Relaxed structures: amorphous Ga30Ge27Te35Se8

A learned potential made each cell by melting and quenching, and DFT then relaxed it at 0 K.

A cell of the glass, with its volume free (30 Ga, 27 Ge, 8 Se and 35 Te atoms), relaxed in r2SCAN+rVV10:
100
Lattice="14.2019 0 0 0 14.2019 0 0 0 14.2019" pbc="T T T"
Ge 1.27 11.343 0.012
Te 14.079 9.063 0.092
Te 9.98 10.684 0.111
Ga 0.19 3.629 0.467
Te 4.03 7.024 0.478
Te 5.986 3.169 0.653
Te 4.009 13.745 0.673
Te 8.275 6.773 0.987
Se 6.443 10.641 1.338
Se 0.413 5.841 1.492
Ga 8.343 2.456 1.62
Ga 11.926 9.916 1.645
Ge 12.167 6.026 1.731
Ga 6.048 8.215 1.683
Ga 2.831 1.453 1.949
Te 12.935 2.064 2.013
Te 7.904 14.033 2.03
Te 2.491 10.196 2.254
Ga 4.48 11.869 2.355
Te 12.368 12.418 2.474
Ga 3.696 6.525 3.059
Ge 12.121 8.006 3.208
Ge 0.915 1.617 3.423
Ga 11.832 4.239 3.359
Ge 10.052 13.309 3.574
Te 9.277 3.503 3.848
Se 5.377 4.73 3.757
Ge 1.416 5.897 3.793
Ge 4.567 2.37 3.921
Ge 6.5 0.654 4.172
Te 5.304 8.322 4.167
Ge 0.052 7.867 4.609
Ga 1.03 10.199 4.617
Te 9.082 11.183 4.69
Ge 1.085 3.674 4.784
Te 10.13 7.552 4.782
Ga 13.548 11.927 4.819
Te 5.349 12.545 4.805
Ga 10.235 1.233 4.898
Ge 0.002 0.059 5.047
Ge 12.974 3.855 5.48
Ge 12.414 1.5 5.898
Ga 5.08 5.078 6.169
Se 2.919 10.404 6.258
Te 8.023 0.876 6.381
Ga 3.25 12.857 6.516
Te 4.657 2.488 6.701
Ga 11.237 8.949 6.717
Ga 2.041 2.756 6.822
Te 3.202 6.813 6.817
Ge 12.308 11.204 6.826
Ge 1.561 0.375 6.861
Ga 8.781 12.577 6.888
Te 7.395 5.529 7.2
Te 13.616 7.59 7.22
Ge 6.901 8.183 7.391
Ga 13.099 4.988 7.587
Ge 12.201 0.568 8.123
Ge 10.862 12.715 8.102
Te 6.943 11.461 8.478
Te 9.426 8.123 8.561
Ge 14.115 11.367 8.587
Ga 2.248 10.654 8.661
Ge 0.17 13.828 8.711
Te 0.964 3.803 9.017
Te 10.976 4.583 9.048
Se 3.591 12.8 9.006
Ga 2.559 5.858 9.158
Ge 6.437 4.029 9.365
Ga 5.441 7.877 9.536
Ge 11.514 2.163 9.793
Ga 8.818 10.234 9.948
Ga 5.78 13.355 10.1
Se 9.324 1.186 10.225
Ge 3.324 9.175 10.334
Ge 10.746 11.645 10.323
Se 4.7 5.595 10.374
Ge 13.073 10.961 10.731
Te 4.709 1.448 10.793
Te 0.932 0.524 11.135
Te 1.534 7.39 11.17
Te 8.189 5.018 11.254
Te 11.209 7.353 11.716
Te 7.189 8.889 11.735
Ga 9.981 13.443 11.686
Ga 12.871 1.863 11.813
Ga 13.366 8.825 11.761
Ga 8.572 2.583 12.084
Ga 13.891 12.647 12.346
Te 3.459 10.995 12.359
Te 7.267 13.122 12.497
Se 13.228 4.212 12.629
Ga 6.456 1.661 12.668
Ga 6.005 10.811 13.175
Ga 9.383 8.401 13.346
Te 11.904 14.111 13.425
Ge 6.364 5.622 13.466
Ge 11.061 5.317 13.649
Te 2.543 2.922 14.024
Te 10.22 2.577 14.098

A cell of the glass, with its volume free (30 Ga, 27 Ge, 8 Se and 35 Te atoms), relaxed in r2SCAN+rVV10:
100
Lattice="14.1147 0 0 0 14.1147 0 0 0 14.1147" pbc="T T T"
Te 10.596 12.218 0.023
Ga 6.65 7.182 0.36
Te 6.885 13.465 0.441
Ga 10.493 0.733 0.463
Te 1.568 3.734 0.903
Ge 1.021 12.376 0.923
Te 10.35 8.453 1.122
Ga 2.921 10.701 1.171
Ge 4.486 0.128 1.645
Ga 13.336 2.645 1.77
Ge 11.976 4.75 1.869
Te 1.341 8.801 2.074
Te 6.401 3.13 2.184
Ge 10.124 6.312 2.568
Se 4.355 12.012 2.73
Se 6.272 6.957 2.794
Ga 7.964 5.204 2.86
Ga 7.976 13.674 2.927
Te 10.116 1.194 2.979
Ge 4.207 5.383 3.204
Se 13.612 6.032 3.25
Te 8.943 11.239 3.426
Te 0.583 13.157 3.501
Ga 2.819 7.396 3.807
Ge 11.41 12.392 3.843
Ge 14.04 1.579 3.933
Ge 6.429 1.024 4.222
Ga 11.623 7.402 4.204
Te 2.287 2.829 4.337
Te 12.661 9.872 4.333
Te 4.398 9.361 4.71
Ga 3.061 12.827 4.682
Ge 4.043 0.922 5.236
Te 8.643 4.375 5.316
Ga 13.744 5.608 5.784
Te 4.966 5.099 5.895
Te 7.837 8.075 5.873
Ga 8.119 10.678 5.934
Ga 7.837 1.981 5.984
Te 6.416 12.655 5.97
Ge 2.717 10.874 6.122
Te 1.577 7.322 6.198
Ga 0.476 9.715 6.266
Ga 11.164 12.958 6.343
Ge 13.314 1.844 6.36
Ga 5.33 7.659 6.509
Ge 0.844 3.658 6.663
Te 11.616 6.894 6.789
Se 9.626 0.679 7.122
Ga 11.2 2.532 7.413
Ga 10.244 4.721 7.411
Te 13.728 13.612 7.506
Ge 4.018 1.729 7.592
Ga 3.106 4.036 7.571
Te 10.129 10.864 7.726
Ge 4.141 10.875 8.214
Te 6.527 2.417 8.328
Ga 6 12.648 8.511
Ge 4.54 8.497 8.658
Te 13.673 10.062 8.651
Ge 8.757 7.611 8.857
Ge 4.108 14.057 9.245
Te 13.443 5.621 9.392
Te 8.9 5.031 9.607
Ge 7.369 0.285 9.81
Te 3.425 5.125 10.023
Ga 13.421 0.557 10.057
Te 11.552 2.37 10.114
Ge 2.757 7.717 10.128
Ga 0.281 8.034 10.074
Te 2.579 11.987 10.065
Te 6.51 8.197 10.393
Ge 9.404 10.903 10.395
Ga 6.871 10.882 10.563
Te 1.522 1.961 10.697
Te 10.536 8.462 10.815
Ga 9.577 0.744 10.889
Ga 0.948 4.52 11.035
Ge 5.382 0.372 11.285
Se 13.128 12.616 11.313
Ge 6.04 4.964 11.389
Ga 10.635 12.724 11.478
Ga 4.836 12.024 11.671
Ge 5.194 2.597 12.339
Te 13.67 9.139 12.42
Ge 3.422 8.179 12.479
Se 9.225 2.168 13.055
Ga 2.803 2.267 13.136
Ga 10.142 7.129 13.057
Te 12.105 5.154 13.31
Ge 0.645 5.545 13.277
Se 8.204 5.644 13.445
Ge 4.437 10.249 13.36
Te 4.499 5.965 13.473
Ga 1.362 7.875 13.715
Te 2.785 13.794 13.673
Ga 13.131 13.032 13.757
Se 12.771 1.376 13.862
Ge 6.975 1.937 13.992
Te 6.902 9.742 14.101

A cell of the glass, with its volume free (30 Ga, 27 Ge, 8 Se and 35 Te atoms), relaxed in r2SCAN+rVV10:
100
Lattice="14.306 0 0 0 14.306 0 0 0 14.306" pbc="T T T"
Te 5.98 1.084 0.125
Ge 0.864 2.66 0.197
Ga 10.092 6.173 0.226
Ge 8.475 0.263 0.307
Ge 12.191 0.34 0.305
Ga 11.836 12.238 0.509
Te 14.192 10.952 0.712
Ge 11.062 3.923 0.854
Te 11.475 8.117 1.477
Ga 6.539 6.796 1.653
Ge 0.985 13.166 1.831
Te 3.388 12.147 1.908
Te 5.216 4.616 2.133
Te 0.949 6.886 2.127
Ga 11.725 1.919 2.191
Se 5.318 8.808 2.389
Ga 7.221 10.431 2.446
Te 1.614 2.647 2.727
Ge 8.805 13.867 2.713
Te 10.711 11.99 2.947
Ge 9.324 8.99 2.975
Te 8.43 6.441 3.44
Ga 12.981 7.217 3.482
Ge 13.625 1.916 3.774
Ga 2.007 5.096 3.751
Ge 7.16 12.464 3.909
Ga 4.859 13.199 3.887
Te 4.5 1.423 4.029
Te 9.657 1.686 4.024
Ge 0.016 13.83 4.026
Ge 4.318 5.681 4.316
Te 13.705 9.546 4.39
Ga 5.083 8.052 4.715
Te 11.551 5.332 4.768
Ga 12.306 12.828 4.925
Te 2.93 9.532 5.206
Ge 6.536 2.609 5.261
Ga 7.348 7.655 5.589
Ga 13.308 3.445 5.675
Te 9.711 9.378 5.709
Ge 3.735 12.032 5.779
Ge 1.583 13.281 5.832
Ga 11.146 0.404 5.94
Te 0.86 5.233 6.167
Ge 12.279 10.69 6.219
Se 5.025 4.424 6.362
Ga 7.431 12.971 6.351
Ga 10.435 6.972 6.644
Ge 6.533 0.914 7.102
Te 2.33 1.246 7.205
Se 8.243 6.02 7.237
Ga 2.854 3.921 7.292
Se 6.458 10.969 7.47
Te 9.865 12.87 7.47
Te 12.095 2.238 7.676
Ge 3.147 9.661 7.901
Te 0.152 12.598 7.955
Te 4.717 7.466 8.284
Ga 12.938 9.553 8.334
Ga 4.342 12.05 8.29
Ga 8.75 10.256 8.357
Ge 4.575 0.232 8.485
Ga 14.225 0.852 8.603
Se 11.817 7.275 8.554
Te 8.194 2.127 8.767
Te 0.978 8.416 8.913
Ga 7.141 6.853 9.325
Se 2.268 4.525 9.591
Ga 9.284 14.265 9.622
Se 8.191 8.767 10.428
Ga 4.006 6.116 10.453
Ga 10.611 8.35 10.502
Te 11.992 10.646 10.513
Te 6.262 4.837 10.706
Se 11.359 14.094 10.717
Ge 4.412 1.017 10.761
Ge 0.528 1.321 10.908
Te 4.022 11.132 10.863
Te 7.357 12.98 10.888
Ga 2.611 2.584 11.085
Ga 1.837 9.533 11.242
Te 13.016 3.2 11.515
Ge 6.752 1.348 11.565
Ge 3.336 13.423 12.028
Ge 0.813 13.465 12.123
Te 11.486 6.544 12.168
Ga 0.045 10.985 12.19
Te 3.182 7.582 12.417
Ga 11.401 1.319 12.518
Ga 8.503 12.525 13.206
Te 9.296 2.647 13.502
Te 3.038 3.574 13.459
Ge 13.115 8.269 13.465
Te 10.225 10.666 13.538
Te 7.793 7.032 13.742
Ge 0.354 6.3 13.838
Ge 13.296 4.167 14.006
Ga 4.685 13.1 14.098
Te 6.494 11.122 14.201
Ge 0.322 0.276 14.271

A cell of the glass, with its volume free (30 Ga, 27 Ge, 8 Se and 35 Te atoms), relaxed in r2SCAN+rVV10:
100
Lattice="14.167 0 0 0 14.167 0 0 0 14.167" pbc="T T T"
Ga 7.832 4.63 0.119
Ga 11.751 11.204 0.12
Te 11.51 5.049 0.209
Ge 6.819 13.736 0.203
Ga 0.665 0.504 0.402
Ga 13.573 3.596 0.401
Ge 1.341 7.19 0.492
Ga 5.349 11.785 0.495
Te 5.406 3.753 0.622
Ga 9.242 13.462 0.601
Te 0.053 12.005 0.866
Ge 3.652 7.83 1.008
Ga 11.849 7.44 1.277
Te 10.684 1.168 1.743
Ge 4.503 5.778 1.991
Te 10.004 11.276 2.119
Ga 3.573 0.83 2.162
Ga 7.435 8.786 2.282
Ge 14.035 7.505 2.444
Te 6.247 0.935 2.451
Te 14.099 1.95 2.499
Te 8.684 5.244 2.539
Ge 9.767 7.813 2.549
Ge 4.237 11.029 2.591
Ge 6.5 6.673 3.02
Ga 2.473 2.596 3.35
Ge 3.442 8.788 3.354
Ga 0.511 11.406 3.514
Ga 10.832 13.428 3.463
Ge 3.093 4.889 3.837
Te 2.8 12.88 3.764
Te 0.293 5.317 3.911
Ge 1.023 9.037 3.985
Te 6.451 10.722 4.052
Ga 6.787 13.409 4.457
Te 10.86 7.77 4.934
Te 12.976 12.928 4.894
Te 9.118 0.085 5.251
Ge 6.483 6.838 5.423
Ga 4.929 8.722 5.552
Ga 4.761 5.164 5.737
Te 6.05 2.79 5.84
Te 2.028 2.103 5.987
Se 9.665 4.285 6.043
Ga 8.815 6.602 6.177
Te 12.513 1.956 6.393
Ge 0.484 8.32 6.373
Ge 13.782 5.902 6.484
Te 9.164 10.7 6.46
Te 5.238 13.136 6.718
Ga 11.718 11.417 6.819
Ge 2.881 8.424 7.1
Ga 4.304 1.458 7.273
Ge 8.413 2.427 7.283
Ga 11.813 4.311 7.253
Ge 1.425 4.339 7.462
Te 1.315 13.196 7.685
Ga 13.185 9.763 7.777
Ge 7.944 12.955 7.776
Se 6.158 9.403 7.919
Te 3.542 5.895 7.997
Ga 13.282 0.549 8.475
Se 8.863 6.922 8.59
Ga 9.708 9.207 8.573
Te 10.99 13.327 8.688
Ge 6.362 7.071 8.766
Ga 0.626 10.946 9.127
Te 7.205 3.874 9.339
Se 11.84 8.48 9.254
Ge 6.648 11.336 9.313
Ge 3.511 1.736 9.639
Te 2.867 9.473 9.629
Ge 1.565 3.297 9.742
Ge 2.788 13.533 9.898
Te 11.767 4.293 9.975
Ga 4.367 11.594 10.247
Ge 13.565 2.226 10.275
Te 0.354 6.987 10.632
Se 7.769 14.119 10.615
Te 8.561 10.146 10.788
Ga 5.378 2.684 10.928
Ga 9.629 12.539 10.88
Ga 9.225 4.161 10.985
Te 0.546 12.675 11.216
Ga 1.909 5.103 11.352
Ge 6.212 7.239 11.352
Te 4.57 5.151 11.745
Te 8.578 6.389 12.383
Ge 6.816 1.221 12.459
Se 3.816 11.326 12.745
Ga 0.425 8.448 12.767
Te 13.055 1.599 12.871
Ga 1.368 10.753 12.861
Se 10.839 13.018 12.901
Ge 4.67 8.714 12.969
Te 9.033 2.538 13.116
Te 11.916 8.879 13.15
Se 2.957 0.559 14.01
Te 1.73 4.625 14.033
Te 7.005 9.772 14.032

A cell of the glass, with its volume free (30 Ga, 27 Ge, 8 Se and 35 Te atoms), relaxed in r2SCAN+rVV10:
100
Lattice="14.2809 0 0 0 14.2809 0 0 0 14.2809" pbc="T T T"
Te 6.31 11.062 0.283
Ga 2.25 13.81 0.264
Te 5.334 2.892 0.518
Ga 13.739 5.261 1.114
Te 2.079 11.22 1.053
Ga 13.222 9.928 1.252
Se 0.22 7.496 1.526
Ga 10.401 12.652 1.49
Ga 2.972 3.268 1.591
Ge 9.738 10.221 1.593
Se 9.044 2.069 1.754
Te 10.002 5.775 2.109
Ga 7.444 9.513 2.131
Ga 4.824 0.877 2.201
Se 2.312 0.943 2.295
Ge 6.259 13.187 2.257
Te 6.225 7.187 2.427
Ga 7.04 3.445 2.552
Ge 8.615 14.019 2.614
Te 13.391 3.477 2.999
Te 11.259 8.913 3.343
Te 12.179 13.21 3.454
Te 3.161 4.829 3.586
Ge 7.897 5.484 3.668
Ga 11.28 4.652 4.047
Te 2.941 8.697 3.996
Te 6.202 1.698 4.47
Te 7.779 10.549 4.516
Ge 5.797 12.221 4.454
Ga 10.004 0.045 4.774
Ga 0.94 4.174 4.779
Ge 5.578 8.147 4.901
Ga 11.949 10.914 4.909
Te 1.41 12.244 4.864
Ga 3.789 10.978 5.096
Te 10.032 2.787 5.464
Ge 5.659 5.927 6.098
Ge 1.413 8.35 6.109
Ge 14.206 10.374 6.072
Ge 0.329 6.123 6.229
Te 11.959 6.259 6.152
Ge 1.129 2.313 6.343
Ge 5.344 3.437 6.289
Te 8.231 6.52 6.423
Ga 0.676 14.226 6.445
Te 7.083 13.217 6.87
Te 10.423 10.899 7.051
Ga 10.199 13.477 7.087
Ga 11.677 3.78 7.33
Ga 3.258 2.726 7.385
Se 12.704 14.145 7.507
Te 4.208 10.686 7.694
Ga 7.012 10.642 7.926
Ge 13.895 3.139 8.124
Ge 2.945 8.406 8.068
Se 6.975 2.942 8.249
Ge 4.472 6.49 8.22
Ga 7.845 8.249 8.308
Ge 0.554 5.369 8.602
Te 3.737 0.411 8.655
Ge 0.393 13.236 8.737
Ga 6.29 0.644 8.787
Te 14.041 10.647 8.783
Ge 2.942 4.652 8.893
Te 10.418 8.45 9.347
Te 10.079 4.121 9.528
Ge 9.936 14.078 9.523
Ga 1.773 9.174 10.06
Te 6.18 6.953 10.161
Ge 13.54 2.255 10.372
Ga 6.435 4.192 10.409
Ge 11.141 1.792 10.482
Ge 7.688 13.878 10.527
Ge 13.589 6.198 10.574
Te 7.145 11.299 10.635
Ge 11.112 6.307 10.802
Ge 0.661 0.35 10.856
Te 11.294 12.368 11.004
Ga 3.005 1.193 11.08
Te 3.822 3.814 11.244
Ga 9.619 10.291 11.165
Te 3.005 11.169 11.34
Ge 0.504 7.964 11.741
Ga 13.719 4.169 11.938
Se 13.368 9.769 12.561
Te 7.917 4.439 12.696
Se 11.139 1.588 12.934
Ga 0.875 11.313 12.903
Te 4.237 14.189 12.972
Te 7.803 14.111 13.145
Ge 10.184 6.166 13.203
Te 14.175 13.784 13.26
Te 9.724 8.972 13.43
Ga 10.531 13.447 13.395
Ga 8.857 2.185 13.61
Te 4.104 7.577 13.738
Ga 3.964 10.135 13.742
Se 12.095 4.572 13.759
Ga 1.583 7.143 13.787
Te 1.455 4.345 13.867

A cell of the glass, with its volume free (30 Ga, 27 Ge, 8 Se and 35 Te atoms), relaxed in r2SCAN+rVV10:
100
Lattice="14.2236 0 0 0 14.2236 0 0 0 14.2236" pbc="T T T"
Ge 9.787 4.404 0.162
Ga 5.069 10.954 0.153
Ge 12.565 12.19 0.212
Ge 1.9 14.105 0.163
Ga 13.481 1.725 0.268
Te 9.329 7.089 0.338
Te 1.309 6.178 0.536
Ga 11.929 7.78 0.755
Te 1.695 2.404 1.134
Ga 12.094 4.489 1.117
Te 5.466 6.869 1.132
Te 5.729 0.567 1.271
Ge 0.502 12.338 1.294
Ge 6.798 12.348 1.277
Ge 1.527 10.079 1.457
Te 11.316 10.29 1.549
Ga 3.364 13.357 2.064
Ga 10.037 1.726 2.2
Ge 3.718 10.864 2.201
Te 8.141 3.627 2.295
Ge 13.348 6.424 2.305
Se 12.379 2.36 2.426
Ga 3.194 6.109 2.393
Te 8.228 9.622 2.895
Ge 0.35 8.593 3.133
Te 9.93 13.497 3.116
Te 4.333 4.059 3.489
Ga 5.998 8.234 3.533
Se 13.736 12.561 3.532
Ge 6.558 11.542 3.623
Ga 2.259 2.495 3.715
Te 10.896 6.9 4.078
Se 2.441 7.712 4.18
Ga 8.974 5.157 4.286
Se 3.046 0.226 4.392
Ge 4.569 10.136 4.404
Ga 7.717 13.373 4.7
Te 6.477 1.425 4.88
Ga 9.743 9.106 5.052
Ge 13.764 9.93 5.119
Te 0.413 3.537 5.199
Ga 1.085 13.275 5.193
Te 10.545 3.274 5.439
Te 6.774 6.233 5.385
Ge 11.445 13.463 5.38
Ge 11.473 10.891 5.632
Te 1.785 10.919 6.308
Ga 8.527 1.792 6.36
Ga 1.967 6.769 6.465
Ga 8.193 8.082 6.632
Te 13.673 7.64 6.708
Te 9.127 13.505 6.991
Te 14.052 0.393 7.118
Ge 1.747 4.452 7.271
Te 7.065 10.167 7.626
Se 4.189 3.9 7.772
Ga 10.38 4.386 7.834
Se 3.77 7.777 7.865
Te 10.287 7.018 7.982
Te 7.858 3.559 8.198
Te 11.58 10.828 8.396
Te 4.469 14.028 8.387
Se 12.406 3.345 8.712
Ga 1.797 0.052 8.87
Ge 13.638 9.129 8.884
Ga 1.452 10.566 8.943
Ga 12.863 13.185 9.196
Ga 4.362 5.875 9.313
Ga 4.121 2.207 9.583
Ge 0.518 4.475 9.567
Ge 3.43 9.323 9.759
Ge 5.83 10.003 9.862
Ge 9.159 0.22 10.044
Te 6.803 6.246 10.125
Se 0.838 12.495 10.265
Ga 5.351 12.312 10.353
Te 1.673 2.104 10.571
Ga 8.085 2.376 10.592
Ga 10.301 6.905 10.622
Te 13.077 7.14 10.673
Ge 11.518 0.247 10.941
Ga 11.848 2.728 11.028
Te 2.833 5.635 11.419
Te 9.736 4.367 11.475
Ge 6.788 8.412 11.583
Te 5.604 2.679 11.724
Te 7.522 13.111 11.697
Ge 3.109 8.183 12.003
Te 12.463 10.944 12.088
Ge 9.203 8.445 12.266
Te 3.782 12.496 12.489
Ga 5.53 0.279 12.91
Te 13.403 3.932 12.854
Ge 13.138 8.512 12.933
Ga 11.982 0.118 13.347
Ga 10.006 10.629 13.317
Ge 5.149 8.694 13.392
Ge 1.294 8.641 13.655
Te 9.53 1.126 13.903
Ga 8.874 12.656 14.213
